Relaxed structures from a DFT study of Al(N(CH3)2)3Br adsorbed on Al-terminated γ-TiAl(110)

They can include metastable forms and reference structures, such as a clean host or a free molecule. Learned potentials proposed many of the starting structures, and made any amorphous part.

A slab (Al65BrC6H18N3Ti48), relaxed in rev-vdW-DF2 with the first 64 atoms held:
141
Lattice="13.8647 0 0 -4.3372 13.1689 0 0 0 27.5" pbc="T T F"
Al 5.795 0.823 6
Al 12.727 0.823 6
Al 3.519 2.469 6
Al 10.452 2.469 6
Al 1.244 4.115 6
Al 8.177 4.115 6
Al -1.031 5.761 6
Al 5.901 5.761 6
Al 3.626 7.407 6
Al 10.559 7.407 6
Al 1.351 9.054 6
Al 8.283 9.054 6
Al -0.924 10.7 6
Al 6.008 10.7 6
Al -3.2 12.346 6
Al 3.733 12.346 6
Ti 3.466 0 7.404
Ti 10.399 0 7.404
Ti 1.191 1.646 7.404
Ti 8.123 1.646 7.404
Ti -1.084 3.292 7.404
Ti 5.848 3.292 7.404
Ti 3.573 4.938 7.404
Ti 10.505 4.938 7.404
Ti 1.298 6.584 7.404
Ti 8.23 6.584 7.404
Ti -0.978 8.23 7.404
Ti 5.955 8.23 7.404
Ti -3.253 9.877 7.404
Ti 3.679 9.877 7.404
Ti 1.404 11.523 7.404
Ti 8.337 11.523 7.404
Al 5.795 0.823 8.808
Al 12.727 0.823 8.808
Al 3.519 2.469 8.808
Al 10.452 2.469 8.808
Al 1.244 4.115 8.808
Al 8.177 4.115 8.808
Al -1.031 5.761 8.808
Al 5.901 5.761 8.808
Al 3.626 7.407 8.808
Al 10.559 7.407 8.808
Al 1.351 9.054 8.808
Al 8.283 9.054 8.808
Al -0.924 10.7 8.808
Al 6.008 10.7 8.808
Al -3.2 12.346 8.808
Al 3.733 12.346 8.808
Ti 3.466 0 10.212
Ti 10.399 0 10.212
Ti 1.191 1.646 10.212
Ti 8.123 1.646 10.212
Ti -1.084 3.292 10.212
Ti 5.848 3.292 10.212
Ti 3.573 4.938 10.212
Ti 10.505 4.938 10.212
Ti 1.298 6.584 10.212
Ti 8.23 6.584 10.212
Ti -0.978 8.23 10.212
Ti 5.955 8.23 10.212
Ti -3.253 9.877 10.212
Ti 3.679 9.877 10.212
Ti 1.404 11.523 10.212
Ti 8.337 11.523 10.212
Al 12.744 0.815 11.597
Al 3.551 2.47 11.641
Al 10.463 2.475 11.618
Al 1.248 4.109 11.628
Al 8.177 4.127 11.623
Al -1.043 5.739 11.635
Al 5.877 5.769 11.623
Al 3.593 7.411 11.645
Al 10.55 7.393 11.598
Al 8.273 9.059 11.611
Al -0.917 10.675 11.643
Al 5.997 10.722 11.628
Al -3.184 12.328 11.625
Al 3.736 12.379 11.65
Al 5.823 0.844 11.659
Al 1.335 9.035 11.658
Ti 1.239 1.623 13.016
Ti -1.063 3.274 13.015
Ti 10.488 4.905 13.018
Ti 8.184 6.587 12.975
Ti 5.919 8.273 13.025
Ti 10.613 9.833 13.039
Ti 8.338 11.511 13.02
Ti 10.423 0.065 13.055
Ti 8.2 1.77 13.137
Ti 5.919 3.35 13.109
Ti 3.553 4.936 13.057
Ti 1.216 6.524 13.122
Ti -1.018 8.135 13.104
Ti 3.66 9.918 13.068
Ti 1.411 11.521 13.08
Ti -0.837 13.142 13.057
Al 12.795 0.789 14.267
Al 5.87 5.814 14.34
Al 10.479 7.365 14.269
Al 8.258 9.053 14.322
Al -3.183 12.313 14.342
Al 5.84 0.856 14.382
Al 3.552 2.457 14.36
Al 1.234 4.065 14.36
Al 3.591 7.424 14.362
Al 1.32 9.022 14.391
Al -0.924 10.66 14.37
Al 6.006 10.741 14.353
Al 3.754 12.405 14.37
Al 10.574 2.48 14.571
Al 8.307 4.322 14.655
Al -1.278 5.537 14.708
H 9.012 6.81 16.433
N 10.768 2.411 16.617
H 12.904 2.424 16.572
H 8.789 1.607 16.661
N 8.629 4.718 16.671
N -1.763 5.43 16.739
H 10.953 7.253 16.802
H 12.17 0.837 16.898
H 7.345 6.416 16.853
H 10.072 0.442 16.978
C 8.396 6.14 17.047
C 12.084 1.921 17.1
H 7.546 2.909 17.107
H -0.148 4.045 17.056
Al 10.506 4.264 17.099
H -1.171 7.459 17.059
C 9.748 1.477 17.174
H 6.613 4.402 17.256
C -2.029 6.8 17.275
C 7.602 3.948 17.443
H 0.248 5.747 17.356
C -0.537 4.98 17.473
H 8.613 6.301 18.117
H 12.191 2.072 18.189
H 9.625 1.619 18.261
H -2.197 6.764 18.365
H 7.809 3.978 18.524
H -0.743 4.842 18.546
Br 10.489 4.283 19.458

A slab (Al65BrC6H18N3Ti48), relaxed in rev-vdW-DF2 with the first 64 atoms held:
141
Lattice="13.8647 0 0 -4.3372 13.1689 0 0 0 27.5" pbc="T T F"
Al 5.795 0.823 6
Al 12.727 0.823 6
Al 3.519 2.469 6
Al 10.452 2.469 6
Al 1.244 4.115 6
Al 8.177 4.115 6
Al -1.031 5.761 6
Al 5.901 5.761 6
Al 3.626 7.407 6
Al 10.559 7.407 6
Al 1.351 9.054 6
Al 8.283 9.054 6
Al -0.924 10.7 6
Al 6.008 10.7 6
Al -3.2 12.346 6
Al 3.733 12.346 6
Ti 3.466 0 7.404
Ti 10.399 0 7.404
Ti 1.191 1.646 7.404
Ti 8.123 1.646 7.404
Ti -1.084 3.292 7.404
Ti 5.848 3.292 7.404
Ti 3.573 4.938 7.404
Ti 10.505 4.938 7.404
Ti 1.298 6.584 7.404
Ti 8.23 6.584 7.404
Ti -0.978 8.23 7.404
Ti 5.955 8.23 7.404
Ti -3.253 9.877 7.404
Ti 3.679 9.877 7.404
Ti 1.404 11.523 7.404
Ti 8.337 11.523 7.404
Al 5.795 0.823 8.808
Al 12.727 0.823 8.808
Al 3.519 2.469 8.808
Al 10.452 2.469 8.808
Al 1.244 4.115 8.808
Al 8.177 4.115 8.808
Al -1.031 5.761 8.808
Al 5.901 5.761 8.808
Al 3.626 7.407 8.808
Al 10.559 7.407 8.808
Al 1.351 9.054 8.808
Al 8.283 9.054 8.808
Al -0.924 10.7 8.808
Al 6.008 10.7 8.808
Al -3.2 12.346 8.808
Al 3.733 12.346 8.808
Ti 3.466 0 10.212
Ti 10.399 0 10.212
Ti 1.191 1.646 10.212
Ti 8.123 1.646 10.212
Ti -1.084 3.292 10.212
Ti 5.848 3.292 10.212
Ti 3.573 4.938 10.212
Ti 10.505 4.938 10.212
Ti 1.298 6.584 10.212
Ti 8.23 6.584 10.212
Ti -0.978 8.23 10.212
Ti 5.955 8.23 10.212
Ti -3.253 9.877 10.212
Ti 3.679 9.877 10.212
Ti 1.404 11.523 10.212
Ti 8.337 11.523 10.212
Al 5.782 0.82 11.643
Al 12.723 0.819 11.626
Al 3.521 2.456 11.643
Al 10.446 2.487 11.632
Al 1.256 4.101 11.632
Al 8.184 4.141 11.646
Al -1.018 5.751 11.612
Al 5.924 5.776 11.645
Al 3.645 7.407 11.632
Al 10.565 7.408 11.623
Al 1.349 9.049 11.626
Al 8.282 9.059 11.623
Al -0.934 10.684 11.626
Al 5.995 10.709 11.612
Al -3.211 12.331 11.627
Al 3.715 12.352 11.632
Ti 10.38 0.029 13.027
Ti 12.782 3.276 13.036
Ti 1.332 6.575 13.027
Ti -0.985 8.204 13.028
Ti 10.576 9.826 13.044
Ti 3.665 9.873 13.036
Ti 8.315 11.506 13.029
Ti 1.182 1.602 13.063
Ti 8.107 1.671 13.057
Ti 5.857 3.304 13.07
Ti 3.603 4.931 13.057
Ti 10.531 4.995 13.066
Ti 8.294 6.671 13.11
Ti 6.002 8.272 13.066
Ti 1.366 11.5 13.063
Ti -0.913 13.111 13.083
Al -0.977 5.735 14.307
Al 5.968 10.741 14.308
Al 5.774 0.813 14.37
Al 12.706 0.807 14.356
Al 3.517 2.446 14.371
Al 10.446 2.492 14.355
Al 1.262 4.097 14.353
Al 8.197 4.162 14.368
Al 5.94 5.795 14.368
Al 3.651 7.409 14.355
Al 1.344 9.028 14.356
Al -0.968 10.634 14.385
Al -3.248 12.282 14.386
Al 3.711 12.357 14.353
Al 10.639 7.452 14.645
Al 8.301 9.141 14.645
H 10.743 5.256 16.686
N 10.779 7.392 16.695
H -1.135 8.277 16.712
H 6.192 8.52 16.686
N 8.201 9.245 16.696
H 8.409 11.376 16.724
H 9.154 6.011 16.913
H -1.147 6.498 16.853
H 7.42 7.259 16.903
H 6.729 10.79 16.861
C 10.217 6.096 17.175
C -1.668 7.426 17.155
C 7.156 8.292 17.172
C 7.776 10.595 17.163
Br -2.596 10.796 17.3
Al 9.895 8.882 17.585
H 10.341 6.001 18.266
H -1.623 7.494 18.258
H 7.029 8.372 18.263
H 7.826 10.655 18.265
H 8.461 6.873 19.234
N 9.695 8.602 19.367
C 8.93 7.529 19.979
H -2.994 10.255 19.976
C 10.285 9.433 20.405
H 9.567 6.891 20.627
H 8.118 7.924 20.627
H -2.908 8.843 21.063
H 9.506 9.877 21.06

A slab (Al65BrC6H18N3Ti48), relaxed in rev-vdW-DF2 with the first 64 atoms held:
141
Lattice="13.8647 0 0 -4.3372 13.1689 0 0 0 27.5" pbc="T T F"
Al 5.795 0.823 6
Al 12.727 0.823 6
Al 3.519 2.469 6
Al 10.452 2.469 6
Al 1.244 4.115 6
Al 8.177 4.115 6
Al -1.031 5.761 6
Al 5.901 5.761 6
Al 3.626 7.407 6
Al 10.559 7.407 6
Al 1.351 9.054 6
Al 8.283 9.054 6
Al -0.924 10.7 6
Al 6.008 10.7 6
Al -3.2 12.346 6
Al 3.733 12.346 6
Ti 3.466 0 7.404
Ti 10.399 0 7.404
Ti 1.191 1.646 7.404
Ti 8.123 1.646 7.404
Ti -1.084 3.292 7.404
Ti 5.848 3.292 7.404
Ti 3.573 4.938 7.404
Ti 10.505 4.938 7.404
Ti 1.298 6.584 7.404
Ti 8.23 6.584 7.404
Ti -0.978 8.23 7.404
Ti 5.955 8.23 7.404
Ti -3.253 9.877 7.404
Ti 3.679 9.877 7.404
Ti 1.404 11.523 7.404
Ti 8.337 11.523 7.404
Al 5.795 0.823 8.808
Al 12.727 0.823 8.808
Al 3.519 2.469 8.808
Al 10.452 2.469 8.808
Al 1.244 4.115 8.808
Al 8.177 4.115 8.808
Al -1.031 5.761 8.808
Al 5.901 5.761 8.808
Al 3.626 7.407 8.808
Al 10.559 7.407 8.808
Al 1.351 9.054 8.808
Al 8.283 9.054 8.808
Al -0.924 10.7 8.808
Al 6.008 10.7 8.808
Al -3.2 12.346 8.808
Al 3.733 12.346 8.808
Ti 3.466 0 10.212
Ti 10.399 0 10.212
Ti 1.191 1.646 10.212
Ti 8.123 1.646 10.212
Ti -1.084 3.292 10.212
Ti 5.848 3.292 10.212
Ti 3.573 4.938 10.212
Ti 10.505 4.938 10.212
Ti 1.298 6.584 10.212
Ti 8.23 6.584 10.212
Ti -0.978 8.23 10.212
Ti 5.955 8.23 10.212
Ti -3.253 9.877 10.212
Ti 3.679 9.877 10.212
Ti 1.404 11.523 10.212
Ti 8.337 11.523 10.212
Al 5.783 0.808 11.628
Al 12.71 0.83 11.632
Al 3.516 2.464 11.627
Al 10.439 2.466 11.643
Al 1.238 4.133 11.632
Al 8.177 4.102 11.643
Al 5.914 5.746 11.632
Al -1.023 5.787 11.646
Al 3.64 7.397 11.612
Al 10.582 7.422 11.645
Al 1.358 9.054 11.623
Al 8.303 9.053 11.631
Al -0.925 10.705 11.623
Al 6.006 10.695 11.625
Al 3.723 12.331 11.626
Al -3.212 12.354 11.612
Ti 1.172 1.673 13.027
Ti 3.574 4.922 13.037
Ti 5.99 8.222 13.026
Ti 3.673 9.851 13.027
Ti 1.368 11.472 13.044
Ti 8.323 11.519 13.036
Ti -0.893 13.151 13.031
Ti 8.081 1.589 13.083
Ti 5.838 3.247 13.065
Ti 12.764 3.317 13.057
Ti 10.515 4.95 13.07
Ti 1.325 6.641 13.067
Ti 8.261 6.578 13.057
Ti -0.912 8.316 13.109
Ti -3.206 9.917 13.064
Ti 6.024 13.147 13.061
Al 3.681 7.381 14.307
Al -3.24 12.386 14.308
Al 5.745 0.756 14.392
Al 12.705 0.833 14.353
Al 3.498 2.452 14.358
Al 10.431 2.459 14.37
Al 1.238 4.137 14.355
Al 8.175 4.093 14.371
Al 5.92 5.744 14.353
Al -1.01 5.808 14.37
Al 10.598 7.44 14.366
Al 8.308 9.055 14.354
Al 6.002 10.675 14.354
Al 3.691 12.282 14.38
Al 1.435 9.101 14.645
Al -0.909 10.782 14.645
H 1.611 6.921 16.697
N 1.591 9.056 16.695
H 3.518 9.991 16.696
H -3.009 10.085 16.675
N -1.02 10.864 16.696
H -0.866 12.999 16.744
H 3.555 8.215 16.841
H 0.004 7.633 16.931
H -1.747 8.857 16.882
H -2.532 12.367 16.873
C 3.011 9.129 17.145
C 1.067 7.748 17.185
C -2.039 9.879 17.161
C -1.48 12.198 17.174
Br 2.009 12.475 17.301
Al 0.68 10.531 17.586
H 3.061 9.202 18.247
H 1.202 7.663 18.275
H -2.17 9.944 18.253
H -1.435 12.248 18.278
H -0.708 8.488 19.233
N 0.487 10.244 19.367
C -0.255 9.155 19.979
H 1.629 11.921 19.978
C 1.062 11.085 20.406
H 0.395 8.531 20.627
H -1.075 9.532 20.626
H 1.748 10.508 21.06
H 0.276 11.51 21.064
